Relaxed surfaces of FeGeSi30 (P1)

Miller indices refer to the conventional cell with roughly a = 8.6 Å, b = 9.4 Å, c = 9.4 Å, alpha = 70.5°, beta = 68.6°, gamma = 68.6°. A slab's termination, or an adsorbate's site, needn't be the most stable one. Unless it was free, the lattice is the bulk crystal's, which may come from another functional.

A (001) slab (2 Fe, 2 Ge and 60 Si atoms), relaxed in r2SCAN+rVV10 with the first 32 atoms held:
64
Lattice="8.5745 0 0 3.428 8.744 0 0 0 31.0997" pbc="T T F"
Si 10.275 5.208 11.333
Si 9.44 3.02 11.361
Si 5.138 8.077 11.879
Si 2.601 1.526 11.962
Si 5.986 4.347 12.41
Si 6.838 6.546 12.414
Si 6.832 0.673 12.923
Si 7.712 2.85 12.939
Si 3.4 7.885 13.441
Si 2.562 5.688 13.461
Fe 3.429 2.019 13.993
Si 4.247 4.11 13.996
Si 5.067 0.565 14.499
Si 7.704 7.079 14.527
Si 8.582 3.369 15.057
Si 9.427 5.56 15.058
Si 1.797 1.894 15.521
Ge 4.295 8.421 15.579
Si 5.137 4.68 16.118
Si 6.012 6.867 16.128
Si 5.977 1.016 16.638
Si 6.863 3.185 16.666
Si 10.291 6.049 17.19
Si 11.115 8.245 17.196
Si 2.576 2.356 17.704
Si 3.439 4.536 17.733
Si 4.283 0.845 18.249
Si 6.857 7.393 18.257
Si 7.708 3.7 18.804
Si 8.573 5.881 18.787
Si 8.554 -0.001 19.319
Si 9.421 2.184 19.3
Ge 9.84 7.289 7.295
Si 1.558 2.917 7.373
Si 5.88 7.856 7.945
Si 2.035 5.155 8.088
Si 2.861 1.332 8.507
Si 7.802 6.523 8.542
Si 7.583 0.147 9.069
Si 8.573 2.417 9.109
Si 7.193 4.327 9.08
Si 4.33 7.67 9.717
Si 3.523 5.471 9.8
Si 5.195 3.911 10.245
Si 4.333 1.715 10.283
Si 6 0.145 10.794
Si 8.527 6.695 10.82
Si 4.353 5.039 19.807
Si 5.141 7.257 19.844
Si 5.151 1.41 20.316
Si 6.059 3.584 20.549
Si 10.235 8.548 20.881
Si 9.378 6.341 21.006
Si 2.656 4.9 21.439
Si 1.744 2.737 21.47
Si 3.519 1.243 22.035
Si 6.057 7.813 21.994
Si 7.385 5.848 22.291
Si 8.249 2.766 22.673
Fe 6.406 3.946 22.749
Si 7.586 0.505 23.033
Si 4.506 5.082 22.971
Si 5.514 1.975 23.173
Si 4.042 7.441 23.159

A (001) slab (2 Fe, 2 Ge and 60 Si atoms), relaxed in r2SCAN+rVV10 with the first 32 atoms held:
64
Lattice="8.5745 0 0 3.428 8.744 0 0 0 30.6181" pbc="T T F"
Si 5.138 8.077 11.34
Si 2.601 1.526 11.423
Si 5.986 4.347 11.871
Si 6.838 6.546 11.875
Si 6.832 0.673 12.384
Si 7.712 2.85 12.4
Si 2.562 5.688 12.922
Si 3.4 7.885 12.902
Fe 3.429 2.019 13.454
Si 4.247 4.11 13.457
Si 5.067 0.565 13.96
Si 7.704 7.079 13.988
Si 8.582 3.369 14.518
Si 9.427 5.56 14.519
Si 1.797 1.894 14.982
Ge 4.295 8.421 15.04
Si 5.137 4.68 15.579
Si 6.012 6.867 15.589
Si 5.977 1.016 16.099
Si 6.863 3.185 16.127
Si 10.291 6.049 16.651
Si 11.115 8.245 16.657
Si 2.576 2.356 17.165
Si 3.439 4.536 17.194
Si 4.283 0.845 17.71
Si 6.857 7.393 17.718
Si 8.573 5.881 18.248
Si 7.708 3.7 18.265
Si 8.554 -0.001 18.78
Si 9.421 2.184 18.761
Si 4.296 5.04 19.33
Si 5.131 7.228 19.303
Si 10.36 5.273 7.269
Si 3.62 1.411 7.444
Si 1.805 3.006 7.784
Si 8.055 6.146 8.127
Si 6.387 7.975 8.072
Si 7.57 0.149 8.329
Si 8.383 2.303 8.687
Si 6.999 4.155 8.691
Si 3.306 5.467 9.132
Si 4.284 7.627 9.151
Si 4.306 1.615 9.727
Si 4.972 3.878 9.731
Si 6.114 0.162 10.209
Si 8.6 6.751 10.364
Si 9.428 3.018 10.79
Si 10.285 5.209 10.83
Si 5.147 1.434 19.777
Si 6.058 3.608 19.974
Si 10.22 8.58 20.342
Si 9.374 6.367 20.451
Si 1.727 2.703 20.949
Si 2.581 4.877 20.929
Si 3.526 1.216 21.456
Si 6.033 7.822 21.47
Si 7.342 5.839 21.619
Si 8.191 2.729 22.057
Fe 6.43 3.983 22.201
Si 7.595 0.488 22.474
Si 4.317 5.157 22.54
Si 4.111 7.463 22.737
Ge 5.404 1.67 22.983
Si 5.284 3.721 24.097

A (121) slab (3 Fe, 3 Ge and 90 Si atoms), relaxed in r2SCAN+rVV10 with the first 37 atoms held:
96
Lattice="10.1458 0 0 1.4482 13.7505 0 0 0 27.7913" pbc="T T F"
Si 9.439 9.179 11.292
Si 2.187 12.623 11.313
Si 4.423 0.143 11.643
Si 2.9 10.401 11.576
Si 6.545 11.638 11.892
Si 7.889 1.299 11.962
Si 1.451 2.512 12.165
Si 10.148 12.839 12.185
Si 2.206 0.316 12.459
Si 5.109 3.649 12.467
Fe 5.805 1.53 12.748
Si 8.707 4.965 12.748
Si 9.416 2.748 13.035
Si 2.174 6.171 13.001
Si 2.914 3.953 13.304
Si 5.831 7.396 13.308
Si 6.531 5.17 13.595
Si 9.449 8.636 13.586
Si 10.167 6.42 13.894
Si 2.901 9.884 13.874
Ge 3.62 7.637 14.191
Si 6.534 11.073 14.166
Si 7.271 8.856 14.45
Si 10.158 12.295 14.469
Si 3.636 13.531 14.743
Si 10.888 10.072 14.756
Si 5.809 1.019 14.934
Si 4.362 11.317 15.029
Si 9.438 2.237 15.322
Si 7.977 12.54 15.291
Si 0.011 0.01 15.603
Si 2.914 3.448 15.597
Si 3.644 1.235 15.864
Si 6.538 4.679 15.886
Si 7.25 2.457 16.149
Si 10.221 5.949 16.215
Si 0.749 3.693 16.465
Si 3.517 9.57 7.612
Si 3.609 7.282 7.706
Si 7.458 7.932 7.705
Si 9.673 8.453 7.712
Si 6.544 0.379 8.013
Si 1.313 6.814 7.957
Fe 1.498 9.073 8.089
Si 7.416 10.22 8.154
Si 11.031 11.127 8.347
Si 5.221 10.857 8.473
Si 3.712 2.932 8.63
Si 8.826 11.979 8.709
Si 4.507 13.024 8.702
Si 2.209 13.053 8.958
Si 10.187 1.515 9.124
Si 4.599 0.85 9.317
Ge 7.886 1.717 9.498
Si 0.768 5.235 9.622
Si 7.197 3.979 9.716
Si 1.673 3.039 9.823
Si 4.33 6.559 9.879
Si 4.932 4.286 10.119
Si 7.965 7.774 10.103
Si 8.732 5.553 10.434
Si 1.442 8.987 10.351
Si 2.181 6.783 10.785
Si 5.089 10.175 10.771
Si 5.805 7.955 11.03
Si 8.709 11.377 11.023
Si 3.314 7.123 16.614
Si 4.359 4.993 16.657
Si 7.232 8.337 16.714
Si 7.996 6.13 16.888
Si 10.779 9.09 16.874
Si 4.298 10.648 17.306
Si 5.066 8.427 17.545
Si 8.059 12.004 17.607
Si 8.698 9.753 17.855
Si 11.388 13.167 17.912
Fe 1.396 7.204 17.99
Si 2.087 10.956 18.007
Si 5.784 12.309 17.957
Si 3.693 0.779 18.23
Si 1.404 0.995 18.483
Si 7.027 1.76 18.473
Si 0.678 3.181 18.772
Si 4.269 4.284 18.922
Si 8.529 3.419 18.961
Si 2.049 5.119 18.995
Si 7.927 5.626 19.206
Si 1.052 9.29 19.235
Ge 9.324 13.34 19.199
Si 5.648 6.055 19.505
Si 9.638 7.216 19.468
Si 4.996 2.141 19.64
Si 2.902 7.7 19.591
Si 5.127 8.245 19.947
Si 9.012 9.369 20.193
Si 1.305 6.455 20.718

A (010) slab (2 Fe, 2 Ge and 60 Si atoms), relaxed in r2SCAN+rVV10 with the first 32 atoms held:
64
Lattice="8.5745 0 0 -3.4306 8.7451 0 0 0 30.6164" pbc="T T F"
Si 5.139 1.17 11.306
Si 2.553 7.729 11.287
Si 6.857 2.685 11.839
Si 5.994 4.871 11.856
Si -0.871 6.396 12.35
Si -1.733 8.577 12.374
Si 3.424 1.336 12.9
Si 2.579 3.529 12.88
Si 3.404 7.216 13.425
Si 4.271 5.037 13.456
Si 7.682 2.171 13.974
Si 5.118 8.736 13.969
Ge 0.862 3.704 14.519
Si -0.033 5.908 14.491
Si 4.278 0.836 15.039
Si 1.704 7.384 15.039
Si 5.972 2.365 15.578
Si 5.062 4.55 15.632
Si -1.748 6.058 16.101
Si -2.589 8.25 16.098
Si 2.571 1.018 16.635
Si 1.791 3.248 16.69
Fe 3.424 4.706 17.164
Si 2.596 6.796 17.154
Si 6.858 1.836 17.681
Si 4.272 8.382 17.688
Si 0.002 3.359 18.232
Si -0.867 5.54 18.216
Si 3.433 0.485 18.748
Si 0.86 7.036 18.746
Si 4.242 4.22 19.197
Si 5.132 2.024 19.262
Si 0.372 4.635 7.242
Si 2.552 5.332 7.239
Si 6.053 1.211 7.705
Si 2.376 7.575 8.055
Si -1.019 3.021 8.232
Fe 0.382 6.546 8.436
Si -1.438 5.37 8.677
Si -0.526 8.464 8.923
Si 4.241 1.706 9.104
Si 3.382 3.952 9.098
Si 4.213 7.602 9.683
Si 5.073 5.427 9.755
Si 0.907 0.282 10.147
Si 0.077 2.487 10.263
Si 0.803 6.271 10.641
Si 1.732 4.093 10.774
Si 5.976 5.729 19.819
Si 5.118 7.929 19.787
Si 1.692 0.665 20.295
Si 0.716 2.81 20.399
Si 2.468 4.328 20.803
Si 1.856 6.599 20.912
Si 5.904 1.654 21.489
Si 3.508 8.203 21.489
Si -1.492 4.959 21.876
Si -0.211 6.866 21.904
Si -0.735 2.804 22.277
Si 2.167 0.062 22.537
Si 3.838 3.722 22.576
Si 5.128 5.709 22.806
Si 5.053 7.967 23.336
Ge 4.196 1.499 23.45

A (10-1) slab (3 Fe, 3 Ge and 90 Si atoms), relaxed in r2SCAN+rVV10 with the first 42 atoms held:
96
Lattice="9.392 0 0 -3.1295 13.4677 0 0 0 29.2244" pbc="T T F"
Si -0.007 12.018 11.495
Si 2.338 11.996 11.469
Si 2.372 8.1 11.773
Si 0.007 8.178 11.8
Si -0.001 4.37 12.113
Si 2.367 4.445 12.068
Si 2.341 0.565 12.436
Si -0.002 0.54 12.454
Si -0.778 10.187 12.752
Si 6.266 10.196 12.761
Si -0.806 6.369 13.051
Si 6.229 6.374 13.061
Si 8.606 2.545 13.384
Si 6.25 2.555 13.382
Ge 3.142 12.19 13.714
Si 5.546 12.198 13.794
Si 3.117 8.348 14.007
Si 5.465 8.377 14.011
Si 3.122 4.559 14.31
Si 5.468 4.555 14.329
Si 3.096 0.729 14.654
Si 5.451 0.749 14.656
Si 2.316 10.346 14.968
Si -0.035 10.375 14.966
Si -0.015 6.542 15.262
Si 2.335 6.538 15.283
Si -0.008 2.7 15.59
Si 2.334 2.744 15.589
Si -0.889 12.376 15.906
Fe 6.258 12.375 15.909
Si -0.796 8.545 16.219
Si 6.253 8.579 16.211
Si -0.795 4.716 16.512
Si 6.252 4.738 16.538
Si 8.631 0.82 16.816
Si 6.266 0.898 16.844
Si 5.496 10.633 17.111
Si 3.129 10.558 17.157
Si 3.127 6.728 17.497
Si 5.471 6.753 17.479
Si 3.133 2.916 17.805
Si 5.481 2.907 17.795
Si 4.021 11.628 7.414
Si 2.026 5.813 7.495
Si 5.514 4.353 7.629
Si 3.259 0.107 7.769
Si 2.531 9.996 8.391
Si 2.339 12.976 8.378
Si 3.375 4.299 8.641
Si 2.904 7.682 8.554
Si 4.935 6.383 8.699
Si 0.235 9.991 8.845
Si 2.549 2.102 8.939
Si 5.978 11.768 9.128
Si -0.936 11.961 9.156
Ge 0.619 6.044 9.348
Si 0.306 2.185 9.465
Si -0.749 8.007 9.571
Si 6.267 7.966 9.735
Si -0.775 4.178 9.935
Si 6.248 4.237 9.891
Fe 2.992 6.153 10.177
Si 8.596 0.296 10.252
Si 6.276 0.449 10.304
Si 5.442 9.994 10.58
Si 3.102 9.989 10.682
Si 5.092 6.003 11.065
Si 3.096 2.386 11.242
Si 5.462 2.428 11.178
Si 2.319 12.555 18.099
Si -0.02 12.59 18.166
Si 2.328 8.74 18.398
Si -0.053 8.775 18.405
Ge 0.107 4.923 18.684
Si 2.499 4.926 18.923
Si -0.078 0.938 19.086
Si 2.275 1.125 19.125
Si -0.814 10.751 19.431
Si 6.226 11.004 19.399
Si 6.239 6.825 19.738
Si -0.808 6.904 19.66
Si -0.701 3.04 19.939
Si 6.325 3.071 20.07
Si 5.433 8.951 20.073
Si 3.043 12.814 20.334
Si 5.047 4.953 20.646
Si 3.219 8.82 20.636
Si 5.43 12.82 20.684
Si 3.295 2.394 20.871
Fe 2.945 4.715 21.1
Si 2.084 10.794 21.073
Si 5.33 1.361 21.325
Si 1.16 3.59 21.303
Si 0.373 7.963 21.355
Si 2.364 6.766 21.472
Si -0.054 10.259 21.658

A (112) slab (3 Fe, 3 Ge and 90 Si atoms), relaxed in r2SCAN+rVV10 with the first 42 atoms held:
96
Lattice="10.1462 0 0 -1.4467 13.7474 0 0 0 28.4034" pbc="T T F"
Si 3.604 3.075 11.363
Si 0.722 6.38 11.382
Si 7.261 1.85 11.644
Si 4.36 5.272 11.666
Si 0.711 0.641 11.943
Si 8.064 4.063 11.906
Si 1.389 2.895 12.186
Si 2.909 13.148 12.244
Si 5.071 1.62 12.484
Si 6.515 11.93 12.544
Si 8.691 0.397 12.809
Si 0.011 10.715 12.801
Si 3.629 9.495 13.106
Si 0.727 12.939 13.09
Si 7.243 8.261 13.383
Si 4.347 11.722 13.473
Si 0.725 7.019 13.657
Si 7.977 10.476 13.655
Si 1.453 9.246 13.934
Si 4.344 5.812 13.954
Si 7.991 4.591 14.213
Si 5.07 8.03 14.239
Si 1.428 3.378 14.507
Si 8.703 6.803 14.522
Ge 5.08 2.124 14.808
Si 2.165 5.585 14.824
Si 8.698 0.912 15.099
Si 5.818 4.383 15.088
Si 9.411 3.145 15.389
Si 0.747 13.448 15.38
Si 2.869 1.921 15.668
Fe 4.352 12.223 15.665
Si 7.954 11.018 15.936
Si 6.519 0.576 15.955
Si 1.465 9.794 16.217
Si 8.711 13.215 16.239
Si 5.061 8.584 16.516
Si 2.268 12.007 16.479
Si 8.706 7.344 16.817
Si 5.739 10.838 16.76
Si 2.165 6.126 17.118
Si -0.725 9.564 17.058
Si 1.84 8.652 7.607
Si 0.106 3.608 7.733
Si 2.851 6.592 8.379
Si 0.055 7.413 8.392
Si 6.756 5.304 8.529
Si 5.164 7.044 8.564
Si 9.148 5.343 8.74
Si 5.13 12.889 8.694
Si 5.915 3.144 8.791
Si 3.625 2.783 9.01
Si 1.879 4.419 8.975
Si 3.019 0.538 9.258
Si 7.321 1.357 9.341
Si 9.524 2.253 9.438
Si 2.169 10.311 9.505
Si 0.732 0.329 9.581
Si 8.668 11.918 9.841
Si 3.062 12.575 9.829
Si 5.754 9.084 9.891
Si 6.402 11.469 10.106
Fe 0.066 4.238 10.47
Ge -0.716 8.148 10.456
Si 0.066 10.352 10.52
Si 2.925 6.862 10.722
Si 6.531 5.508 10.904
Si 3.629 9.061 10.858
Si 7.202 7.75 11.141
Si 5.816 4.899 17.402
Si 2.904 8.341 17.416
Si 9.461 3.735 17.607
Si 6.519 7.142 17.619
Si 2.935 2.45 17.941
Si 0.022 5.934 18.096
Si 3.62 4.671 18.278
Si 6.742 1.319 18.416
Si 10.093 0.013 18.595
Si 4.474 0.843 18.58
Si 7.372 3.684 18.699
Si 0.759 2.242 18.785
Si 2.351 12.371 18.892
Si 5.678 11.313 19.145
Si 0.072 12.165 19.224
Ge -0.66 9.895 19.483
Si 6.561 13.473 19.614
Si 2.93 8.93 19.733
Si 7.138 9.542 19.725
Si 6.465 7.301 19.989
Si 2.549 5.619 20.172
Si 8.236 5.593 20.174
Fe 0.214 5.979 20.33
Si 0.783 8.077 20.277
Si 0.813 3.954 20.408
Si 3.656 11.093 20.352
Si 4.174 7.197 20.696

A (01-1) slab (2 Fe, 2 Ge and 60 Si atoms), relaxed in r2SCAN+rVV10 with the first 32 atoms held:
64
Lattice="8.5745 0 0 1.7159 13.7209 0 0 0 23.6605" pbc="T T F"
Fe 8.573 0.001 9.807
Si 3.401 1.721 9.811
Si 6.853 3.42 9.8
Si 1.693 5.144 9.799
Si 5.143 6.862 9.795
Si 8.576 8.578 9.798
Si 3.423 10.317 9.79
Si 6.867 12.003 9.81
Si 4.282 0.003 11.149
Si 7.745 1.648 11.095
Si 4.297 8.595 11.138
Si 2.532 12.08 11.101
Si 2.56 3.442 11.168
Si 5.997 5.144 11.162
Si 9.401 6.851 11.155
Si 7.712 10.283 11.167
Si 6.009 0.848 12.492
Si 0.847 2.56 12.498
Si 4.289 4.297 12.527
Si 7.69 6.009 12.533
Ge 2.58 7.716 12.533
Si 5.99 9.421 12.525
Si 9.422 11.173 12.5
Si 4.272 12.877 12.493
Si 1.712 0.86 13.863
Si 5.152 2.569 13.855
Si 8.576 4.29 13.855
Si 6.78 7.69 13.93
Si 1.686 9.462 13.877
Si 5.123 11.15 13.852
Si 8.561 12.87 13.871
Si 3.51 6.013 13.953
Si 7.146 5.711 6.913
Si 3.074 8.072 6.91
Ge 6.5 1.164 6.965
Si 3.594 12.599 7.273
Si 5.075 4.806 7.693
Si 5.132 8.977 7.682
Si 8.535 2.121 7.86
Si 1.579 11.68 7.872
Si 5.148 2.595 8.425
Si 8.473 4.377 8.408
Si 3.347 6.188 8.369
Si 6.886 7.603 8.37
Si 1.776 9.412 8.425
Si 5.107 11.192 8.418
Si 1.688 0.797 8.527
Si 8.521 13.1 8.554
Fe 4.904 7.284 15.144
Si 6.894 3.424 15.217
Si 1.657 5.281 15.242
Si 6.885 11.871 15.249
Si 0.02 0.063 15.272
Si 3.401 1.728 15.28
Si 8.509 8.611 15.26
Si 3.433 10.22 15.274
Si 5.851 5.557 15.636
Si 1.595 3.058 15.968
Si 5.119 13.216 15.985
Si 3.072 7.889 16.115
Si 8.445 10.612 16.468
Si 3.086 12.237 16.508
Si 8.195 2.016 16.661
Si 0.992 7.036 16.714

A (110) slab (2 Fe, 2 Ge and 60 Si atoms), relaxed in r2SCAN+rVV10 with the first 22 atoms held:
64
Lattice="9.3939 0 0 -0.0009 10.1462 0 0 0 27.4682" pbc="T T F"
Si 0.025 2.187 11.681
Si 7.063 2.186 11.686
Fe 3.13 4.35 12.107
Si 0.882 4.354 12.096
Si 3.874 6.434 12.503
Si 6.24 6.507 12.515
Si 7.045 8.68 12.917
Si 9.391 8.69 12.923
Si 3.121 0.748 13.342
Si 0.776 0.725 13.351
Si 3.881 2.963 13.705
Si 6.25 2.923 13.763
Si 0.018 5.072 14.181
Si 7.056 5.087 14.191
Si 0.766 7.248 14.612
Si 3.114 7.236 14.599
Si 3.88 9.426 15.014
Ge 6.258 9.418 15.053
Si 0.006 1.458 15.446
Si 7.05 1.483 15.446
Si 3.131 3.641 15.844
Si 0.787 3.631 15.865
Si 2.226 8.787 7.333
Si 6.751 3.038 7.657
Si 3.817 0.233 7.986
Si 6.059 0.831 8.002
Si 0.468 5.261 8.077
Si 8.954 3.125 8.439
Si 3.685 7.382 8.668
Ge 2.748 5.15 8.769
Si 6.022 7.369 9.041
Si 0.356 9.343 9.016
Si 7.299 9.316 9.011
Si 0.731 1.449 9.573
Si 3.056 1.584 9.689
Si 6.315 3.59 9.946
Si 3.959 3.678 10.173
Si 0.037 5.796 10.362
Si 7.033 5.783 10.415
Si 0.819 7.971 10.855
Si 3.16 7.976 10.907
Si 6.35 10.125 11.167
Si 3.96 0.02 11.25
Si 3.894 5.807 16.293
Si 6.268 5.814 16.276
Si 9.3 7.974 16.615
Si 6.967 7.981 16.901
Si 0.811 10.108 17.079
Si 3.189 10.126 17.173
Si 3.874 2.208 17.566
Si 6.225 2.181 17.585
Si 7.036 4.386 18.035
Si 9.385 4.371 18.009
Si 2.985 6.713 18.33
Si 0.665 6.636 18.404
Si 4.386 8.6 18.565
Si 6.964 0.321 18.865
Fe 6.499 8.342 19.057
Si 9.303 0.57 19.207
Si 1.124 2.635 19.184
Si 6.113 6.148 19.363
Si 4.026 5.011 19.45
Si 8.653 8.27 19.465
Si 3.371 2.774 19.856

A (101) slab (2 Fe, 2 Ge and 60 Si atoms), relaxed in r2SCAN+rVV10 with the first 22 atoms held:
64
Lattice="9.392 0 0 0.0033 10.1458 0 0 0 27.4596" pbc="T T F"
Si 2.34 6.527 11.592
Si 9.39 6.539 11.625
Si 3.124 4.355 12.026
Si 5.48 4.352 12.017
Si 6.257 2.176 12.409
Si 8.6 2.181 12.452
Si 2.355 0.005 12.851
Si 0.01 10.142 12.861
Si 5.452 7.965 13.248
Si 3.102 7.97 13.277
Si 6.265 5.811 13.695
Si 8.633 5.865 13.765
Si 2.342 3.629 14.117
Si 9.388 3.648 14.119
Si 3.125 1.452 14.537
Si 5.471 1.476 14.512
Ge 6.279 9.41 14.947
Si 8.682 9.331 14.963
Fe 0.002 7.247 15.367
Si 2.247 7.25 15.367
Si 3.103 5.085 15.788
Si 5.46 5.094 15.783
Si 9.125 5.691 7.613
Si 3.908 0.937 7.989
Si 8.513 7.922 8.072
Si 6.404 9.048 8.135
Ge 3.215 3.471 8.171
Si 1.977 5.568 8.272
Fe 6.037 1.093 8.417
Si 5.598 3.213 8.599
Si 8.142 1.374 8.902
Si 2.48 9.531 9.091
Si 0.167 9.64 9.14
Si 5.469 7.281 9.432
Si 3.128 7.27 9.46
Si 6.296 5.08 9.886
Si 8.64 5.114 9.906
Si 9.33 2.891 10.302
Si 2.312 2.874 10.387
Si 5.567 0.767 10.593
Si 3.23 0.749 10.859
Si 6.251 8.724 11.183
Si 8.628 8.702 11.168
Si 8.525 2.92 16.202
Si 6.144 2.875 16.292
Si 2.326 0.723 16.623
Si 9.366 0.747 16.558
Si 3.04 8.659 17.141
Si 5.444 8.719 17.101
Si 8.652 6.598 17.342
Si 6.32 6.579 17.449
Si 2.314 4.293 17.842
Si 0.005 4.451 17.795
Si 6.521 0.161 18.417
Si 2.819 2.091 18.462
Si 5.303 2.181 18.495
Si 0.451 8.11 18.61
Si 8.86 0.092 18.795
Si 3.327 5.976 19.072
Si 5.518 5.31 19.215
Si 8.588 3.113 19.477
Si 2.605 8.174 19.461
Si 0.864 1.59 20.061
Si 6.355 3.391 20.267

A (2-11) slab (4 Fe, 4 Ge and 120 Si atoms), relaxed in r2SCAN+rVV10 with the first 32 atoms held:
128
Lattice="13.8233 0 0 4.2517 14.7386 0 0 0 26.5858" pbc="T T F"
Si 5.313 2.448 13.253
Si 12.75 4.29 13.348
Si 10.102 7.067 13.345
Si 13.808 7.947 13.342
Si 11.139 10.748 13.332
Si 12.224 14.415 13.347
Si 11.688 0.625 13.369
Si 1.582 1.525 13.383
Si 9.025 3.376 13.36
Si 2.655 5.22 13.35
Si 6.367 6.144 13.368
Si 3.686 8.991 13.389
Si 7.433 9.825 13.36
Si 14.998 11.664 13.371
Si 4.711 12.522 13.387
Si 8.476 13.508 13.351
Si 3.72 0.927 14.119
Si 7.43 1.828 14.116
Si 14.876 3.685 14.143
Si 4.78 4.589 14.112
Si 8.513 5.531 14.14
Si 12.208 6.426 14.15
Si 15.94 7.379 14.133
Si 5.826 8.304 14.137
Si 9.563 9.211 14.144
Ge 13.308 10.134 14.134
Fe 3.188 11.053 14.137
Si 6.881 11.963 14.146
Si 10.612 12.893 14.125
Si 14.363 13.808 14.137
Si 11.15 2.78 14.154
Si 18.058 14.715 14.151
Si 5.35 4.993 6.736
Si 6.053 8.618 6.735
Si 7.77 2.101 6.757
Si 3.796 3.471 7.325
Si 12.481 6.615 7.5
Si 9.751 9.646 7.498
Si 13.043 9.915 7.521
Si 8.819 5.554 7.636
Si 2.391 7.401 7.627
Si 10.644 13.157 7.564
Si 16.974 11.238 7.714
Si 14.464 13.814 7.697
Si 11.026 4.817 7.84
Si 4.653 7.002 7.755
Ge 8.147 7.85 7.833
Fe 11.519 8.517 7.752
Si 16.737 13.53 7.771
Si 6.316 0.645 7.855
Si 9.682 1.315 7.936
Si 13.996 1.661 7.857
Si 11.732 2.51 7.892
Si 1.582 3.585 7.872
Si 15.371 9.547 7.895
Si 5.376 10.616 7.932
Si 12.758 12.242 7.869
Si 6.678 12.622 7.854
Si 2.215 0.207 7.967
Si 7.103 4.026 7.983
Si 14.601 5.782 7.963
Si 8.865 11.754 8.002
Si 4.242 1.501 8.487
Si 2.895 3.202 9.922
Si 11.66 8.592 9.962
Si 13.102 2.13 10.054
Si 4.262 6.801 10.145
Si 10.54 4.913 10.207
Si 16.46 13.189 10.152
Si 6.381 14.012 10.211
Si 9.539 1.231 10.3
Si 6.626 3.749 10.332
Si 14.326 5.87 10.309
Si 7.96 7.603 10.257
Si 15.381 9.517 10.292
Si 5.291 10.437 10.292
Si 9.033 11.356 10.326
Si 12.713 12.281 10.263
Si 5.819 0.494 10.363
Fe 4.849 2.443 10.827
Si 11.652 0.573 11.031
Ge 1.531 1.517 11.014
Si 8.908 3.39 11.008
Si 12.698 4.289 10.983
Si 2.677 5.285 11.008
Si 6.347 6.035 11.001
Si 10.119 7.088 10.985
Si 13.715 8.01 11.001
Si 3.699 8.892 11.037
Si 7.421 9.779 11.018
Si 11.166 10.665 10.99
Si 14.867 11.692 11.023
Si 4.734 12.569 11.049
Si 8.536 13.54 11.022
Si 12.186 14.444 11.022
Fe 10.638 4.837 14.981
Si 3.382 10.908 16.365
Si 3.595 0.74 16.534
Si 7.394 1.899 16.496
Si 14.84 3.762 16.526
Si 4.925 4.503 16.492
Si 15.797 7.222 16.502
Si 5.807 8.328 16.5
Si 9.567 9.146 16.527
Si 13.269 10.23 16.549
Si 6.768 11.995 16.529
Si 10.774 12.8 16.512
Si 14.249 13.645 16.515
Si 4.36 14.64 16.529
Si 11.096 2.903 16.569
Si 8.593 5.313 16.554
Si 12.22 6.232 16.568
Si 16.486 13.078 16.635
Si 9.583 1.172 16.718
Si 13.239 2.092 16.715
Si 7.963 7.502 16.718
Si 8.98 11.364 16.748
Si 5.822 0.241 16.82
Si 3.183 3.003 16.756
Si 4.205 6.676 16.767
Si 11.767 8.477 16.758
Si 15.447 9.493 16.774
Si 5.344 10.398 17.516
Si 10.615 4.922 17.618
Si 14.289 5.78 17.605
Ge 6.957 3.945 17.721
Si 12.746 12.237 17.695
Si 6.354 14.044 17.652

A (111) slab (2 Fe, 2 Ge and 60 Si atoms), relaxed in r2SCAN+rVV10 with the first 28 atoms held:
64
Lattice="10.1458 0 0 -4.3503 9.1662 0 0 0 27.9394" pbc="T T F"
Si 2.171 0.232 11.334
Si 2.178 8.234 11.35
Si -0.709 3.692 11.353
Si 5.084 4.831 11.383
Si 0.018 0.003 12.233
Si 5.828 1.141 12.212
Si 2.897 4.609 12.21
Si -1.439 5.743 12.226
Ge 3.617 0.909 13.097
Si -0.7 2.077 13.071
Si 6.542 5.523 13.101
Si 2.184 6.666 13.09
Si 7.268 1.836 13.93
Si 2.898 3.015 13.943
Si 0 6.418 13.954
Si 5.868 7.603 14.01
Si 0.739 2.738 14.801
Si 6.531 3.899 14.79
Si 3.651 7.345 14.804
Si -0.812 8.445 14.863
Si 7.247 0.229 15.645
Si 4.359 3.681 15.659
Si 0.009 4.807 15.662
Fe -2.896 8.254 15.66
Si 5.066 0 16.516
Si 0.759 1.064 16.473
Si -2.172 4.61 16.496
Si 3.632 5.742 16.516
Si -2.077 8.298 7.106
Si 2.563 8.469 7.88
Si 0.224 8.927 7.973
Si 0.9 0.607 8.25
Si 3.049 6.232 8.307
Si -1.168 4.878 8.512
Fe 1.033 5.357 8.548
Si 8.689 0.77 8.721
Si -2.778 6.631 8.726
Si 4.312 1.726 9.12
Si 8.074 2.94 9.537
Si 5.093 6.399 9.573
Si 2.085 2.025 9.663
Si 0.785 7.226 9.69
Si 1.384 4.17 10.4
Si 5.888 2.782 10.478
Si -1.453 7.335 10.53
Si 4.393 8.427 10.55
Si 8.664 1.031 17.322
Si 4.402 2.056 17.32
Si -3.009 6.689 17.301
Si 1.484 5.461 17.351
Si 2.224 1.832 18.166
Si 0.77 7.497 18.206
Si 4.967 6.537 18.325
Si 8.057 3.09 18.373
Si -1.482 7.68 18.711
Si 1.812 3.959 19.113
Si 5.702 2.777 19.166
Si 4.401 8.711 19.16
Si 4.185 4.593 19.431
Si 2.035 8.831 19.616
Si 2.669 0.397 20.013
Si 0.383 1.036 20.008
Ge -0.376 3.354 20.323
Si 5.004 1.113 20.781
